Relaxed surfaces of V3B4 (Immm)

Miller indices refer to the conventional cell with roughly a = 3.0 Å, b = 3.0 Å, c = 13.2 Å. A slab's termination, or an adsorbate's site, needn't be the most stable one. Unless it was free, the lattice is the bulk crystal's, which may come from another functional.

A (116) slab (56 B and 42 V atoms), relaxed in r2SCAN:
98
Lattice="8.475 0 0 -0.1242 9.1462 0 0 0 25.2242" pbc="T T F"
V -0.001 0.08 7.509
B 7.43 1.964 7.825
B 6.459 0.594 7.914
B 2.078 0.654 7.875
B 3.065 2.066 7.938
V 0.952 5.211 7.928
V 5.185 5.179 7.948
B 4.2 7.022 8.22
B -0.093 7.083 8.158
V 1.019 2.47 8.337
V 5.281 2.461 8.327
B 7.332 5.74 8.313
B 3.088 5.763 8.306
V 2.017 7.72 8.87
V 6.276 7.692 8.868
B 5.332 0.531 9.222
B 1.085 0.554 9.34
V 3.178 3.739 9.286
V 7.388 3.711 9.3
B 4.142 8.286 9.319
B -0.08 8.281 9.429
V 3.212 1.003 9.745
B 2.07 5.604 9.716
B 6.311 5.594 9.722
V 7.453 1.011 9.848
B 1.038 4.187 9.817
B 5.276 4.18 9.826
V -0.054 6.209 10.331
V 4.185 6.202 10.36
B 3.135 8.217 10.81
B 7.35 8.22 10.831
V 1.078 2.238 10.893
V 5.318 2.229 10.87
B 2.076 6.827 10.934
B 6.3 6.824 10.929
B -0.009 4.12 11.23
B 4.231 4.11 11.24
B 3.198 2.706 11.336
V 1.005 8.703 11.301
V 5.235 8.71 11.273
B 7.433 2.721 11.356
V 2.112 4.731 11.848
V 6.349 4.73 11.851
B 1.039 6.753 12.348
B 5.269 6.755 12.344
V 3.247 0.754 12.407
V 7.476 0.758 12.429
B -0.002 5.344 12.452
B 4.229 5.344 12.455
B 2.169 2.645 12.769
B 6.4 2.645 12.772
V 3.151 7.235 12.817
V 7.397 7.231 12.795
B 1.128 1.234 12.881
B 5.358 1.236 12.876
V 0.048 3.259 13.373
V 4.286 3.258 13.376
B 3.2 5.283 13.889
B 7.44 5.268 13.868
V 5.269 8.432 13.923
B 2.166 3.879 13.984
B 6.407 3.869 13.994
V 1.038 8.425 13.951
B 0.098 1.165 14.295
B 4.321 1.162 14.29
V 5.32 5.751 14.331
V 1.079 5.76 14.354
B 3.139 8.918 14.414
B 7.398 8.915 14.393
V 2.213 1.787 14.864
V 6.452 1.78 14.893
B 1.122 3.809 15.399
B 5.359 3.802 15.407
V 7.42 6.978 15.376
B 0.086 2.395 15.503
B 4.328 2.385 15.508
V 3.186 6.986 15.479
B 6.353 8.854 15.795
V 3.22 4.25 15.938
V 7.484 4.278 15.925
B 5.312 7.435 15.884
B 2.131 8.849 15.905
B 1.066 7.458 16.002
V 0.122 0.297 16.356
V 4.381 0.269 16.354
B 3.309 2.226 16.918
B 7.54 2.249 16.911
V 1.117 5.528 16.897
V 5.378 5.519 16.887
B 2.198 0.967 17.004
B 6.491 0.906 17.066
V 1.212 2.81 17.276
V 5.446 2.778 17.297
B 3.333 5.923 17.286
B 4.319 7.335 17.349
B -0.062 7.395 17.31
B 7.443 6.025 17.399
V 6.398 7.909 17.715

A (118) slab (64 B and 48 V atoms), relaxed in r2SCAN:
112
Lattice="8.475 0 0 1.9532 10.7268 0 0 0 24.9518" pbc="T T F"
V 3.023 6.734 7.436
V 7.266 6.719 7.435
V 8.464 0.047 7.519
B 5.16 7.207 7.807
B 9.398 7.209 7.814
B 1.994 8.543 7.866
B 6.272 8.467 7.918
B 2.074 0.548 7.95
B 6.45 0.492 7.985
B 7.422 1.862 8.088
B 3.059 1.938 8.209
V 1.011 5.138 8.62
V 5.244 5.115 8.625
V 8.35 9.046 8.639
V 4.092 9.074 8.645
V 1.011 2.276 8.657
V 5.271 2.289 8.652
B 3.117 5.47 9.124
B 7.349 5.459 9.128
B 4.156 6.867 9.216
B 8.391 6.859 9.22
B 6.215 9.581 9.176
B 5.328 0.24 9.272
B 1.995 9.563 9.286
B 1.087 0.244 9.395
V 7.384 3.346 9.802
V 3.17 3.37 9.801
V 3.21 0.64 9.855
V 2.026 7.397 9.901
V 6.261 7.374 9.931
V 7.45 0.636 9.954
B 1.033 3.775 10.375
B 5.271 3.777 10.377
B 2.067 5.183 10.48
B 6.308 5.178 10.49
B 4.156 7.915 10.581
B 8.379 7.915 10.577
B 5.212 9.305 10.645
B 9.429 9.31 10.668
V 5.321 1.695 11.142
V 1.08 1.697 11.166
V 4.194 5.711 11.194
V 8.431 5.706 11.19
V 3.083 9.712 11.2
V 7.311 9.723 11.173
B 3.202 2.105 11.674
B 7.435 2.114 11.695
B 4.236 3.518 11.775
B 8.471 3.52 11.77
B 2.08 6.225 11.873
B 6.309 6.227 11.879
B 3.119 7.635 11.967
B 7.348 7.639 11.963
V 3.246 0.021 12.453
V 7.473 0.021 12.479
V 2.12 4.033 12.474
V 6.355 4.034 12.478
V 5.229 8.046 12.499
V 9.477 8.046 12.473
B 1.127 0.427 12.989
B 5.356 0.432 12.985
B 2.166 1.84 13.073
B 6.395 1.842 13.079
B 4.239 4.549 13.177
B 8.479 4.547 13.181
B 5.273 5.962 13.278
B 9.515 5.953 13.256
V 4.281 2.356 13.758
V 8.519 2.361 13.762
V 3.154 6.372 13.81
V 7.395 6.37 13.786
V 3.118 9.071 13.779
V 7.345 9.081 13.752
B 5.216 9.489 14.307
B 9.475 9.483 14.284
B 0.096 0.152 14.375
B 4.319 0.152 14.371
B 2.167 2.889 14.462
B 6.408 2.884 14.472
B 3.204 4.29 14.575
B 7.442 4.292 14.577
V 2.214 0.693 15.021
V 9.5 7.431 14.998
V 6.449 0.669 15.051
V 1.091 4.721 15.15
V 5.265 7.427 15.097
V 5.305 4.697 15.151
B 7.388 7.823 15.557
B 4.319 1.2 15.736
B 8.559 1.208 15.732
B 3.147 7.827 15.68
B 8.433 9.231 15.666
B 1.126 2.608 15.823
B 5.358 2.597 15.828
B 4.213 9.213 15.776
V 7.464 2.928 16.331
V 3.231 2.952 16.327
V 3.204 5.778 16.3
V 7.464 5.791 16.295
V 2.078 9.748 16.313
V 6.336 9.719 16.307
B 5.416 6.129 16.743
B 9.528 6.205 16.864
B 6.401 7.519 17.002
B 2.025 7.575 16.966
B 4.156 10.327 17.034
B 3.315 0.86 17.145
B 7.552 0.858 17.138
B 8.435 10.25 17.085
V 8.486 8.02 17.433
V 1.209 1.348 17.517
V 5.452 1.333 17.516

A (127) slab (40 B and 30 V atoms), relaxed in r2SCAN:
70
Lattice="6.6607 0 0 -0.7398 8.0941 0 0 0 24.8274" pbc="T T F"
V 1.345 2.385 7.432
B 2.098 0.312 7.496
B 3.353 1.442 7.522
B 3.997 5.168 7.585
B 5.282 6.195 7.559
V 3.261 7.373 7.674
V 5.887 4.152 7.783
B 0.691 0.656 8.424
V 5.324 1.615 8.418
B 2.569 5.454 8.41
B 5.28 7.646 8.387
B 1.279 4.325 8.518
V 0.616 6.542 8.622
V 3.341 3.358 8.724
V 2.693 0.809 9.546
B 2.646 6.808 9.641
B 3.981 7.977 9.647
B 5.334 3.498 9.73
B 0.004 4.647 9.715
V 4.651 5.759 9.731
V 0.707 2.561 9.854
V 0.069 0.039 10.549
B -0.007 6.046 10.719
B 1.325 7.183 10.725
B 2.693 2.725 10.812
B 4.004 3.872 10.802
V 2.003 4.95 10.758
V 4.704 1.776 10.963
V 3.332 7.339 11.676
B 4.015 5.258 11.834
B 5.342 6.414 11.826
B 0.054 1.926 11.902
B 1.374 3.074 11.914
V 6.02 4.172 11.869
V 2.056 0.988 12.075
V 0.693 6.562 12.753
B 1.375 4.475 12.913
B 2.694 5.623 12.925
B 4.067 1.135 13.002
B 5.394 2.291 12.993
V 3.389 3.378 12.959
V 6.077 0.21 13.152
V 4.706 5.773 13.865
B 5.405 3.677 14.025
B 0.056 4.824 14.015
B 1.424 0.366 14.102
B 2.755 1.503 14.109
V 0.746 2.599 14.07
V 2.68 7.51 14.279
V 2.042 4.988 14.974
V 4.758 1.79 15.096
B 2.745 2.902 15.112
B 4.075 4.051 15.097
B 0.102 0.741 15.187
B 4.689 7.667 15.181
V 0.056 6.74 15.282
V 6.068 4.191 16.103
V 2.133 1.007 16.205
B 1.469 3.224 16.31
B 0.179 2.095 16.417
V 4.085 5.934 16.41
B 2.057 6.893 16.403
B 3.389 7.997 16.44
V 3.522 3.397 17.044
V 6.148 0.176 17.153
B 5.412 2.381 17.242
B 4.127 1.354 17.268
B 6.056 6.107 17.305
B 0.65 7.237 17.331
V 1.404 5.164 17.395

A (110) slab (40 B and 30 V atoms), relaxed in r2SCAN:
70
Lattice="4.2375 0 0 0 13.1553 0 0 0 25.1517" pbc="T T F"
B 2.133 0.823 7.321
B 2.133 12.332 7.321
V 4.19 0 7.464
B 1.046 1.83 8.161
B 1.046 11.325 8.161
B 3.202 4.684 8.348
B 3.202 8.472 8.348
V 3.174 2.448 8.391
V 1.035 4.072 8.423
V 1.035 9.084 8.423
V 3.174 10.707 8.391
B 2.14 5.723 9.208
B 2.14 7.432 9.208
B 0.046 0.869 9.409
V 0.016 6.578 9.394
B 0.046 12.287 9.409
V 2.152 0 9.459
V 1.118 2.468 10.448
B 1.13 4.806 10.437
B 1.13 8.35 10.437
V 1.118 10.687 10.448
B 3.236 1.789 10.476
V 3.23 4.103 10.468
V 3.23 9.053 10.468
B 3.236 11.367 10.476
V 0.075 0 11.537
B 2.202 0.86 11.548
B 0.074 5.717 11.485
V 2.19 6.578 11.476
B 0.074 7.438 11.485
B 2.202 12.295 11.548
B 1.158 1.798 12.582
V 3.286 2.469 12.581
V 1.159 4.109 12.571
B 3.286 4.78 12.569
B 3.286 8.376 12.569
V 1.159 9.046 12.571
V 3.286 10.687 12.581
B 1.158 11.357 12.582
B 2.243 5.718 13.603
V 0.132 6.578 13.615
B 2.243 7.438 13.603
V 2.255 0 13.676
B 0.133 0.861 13.667
B 0.133 12.295 13.667
B 3.314 1.772 14.715
V 1.214 2.475 14.683
V 3.327 4.109 14.704
B 1.209 4.789 14.676
B 1.209 8.366 14.676
V 3.327 9.046 14.704
V 1.214 10.68 14.683
B 3.314 11.383 14.715
B 0.161 5.709 15.742
V 2.293 6.578 15.693
B 0.161 7.446 15.742
V 0.191 0 15.758
B 2.304 0.854 15.944
B 2.304 12.301 15.944
V 3.41 2.506 16.729
V 3.41 10.649 16.729
B 1.243 1.894 16.803
V 1.27 4.129 16.761
V 1.27 9.026 16.761
B 1.243 11.261 16.803
B 3.398 4.747 16.991
B 3.398 8.408 16.991
V 0.255 6.578 17.688
B 2.311 5.755 17.831
B 2.311 7.401 17.831
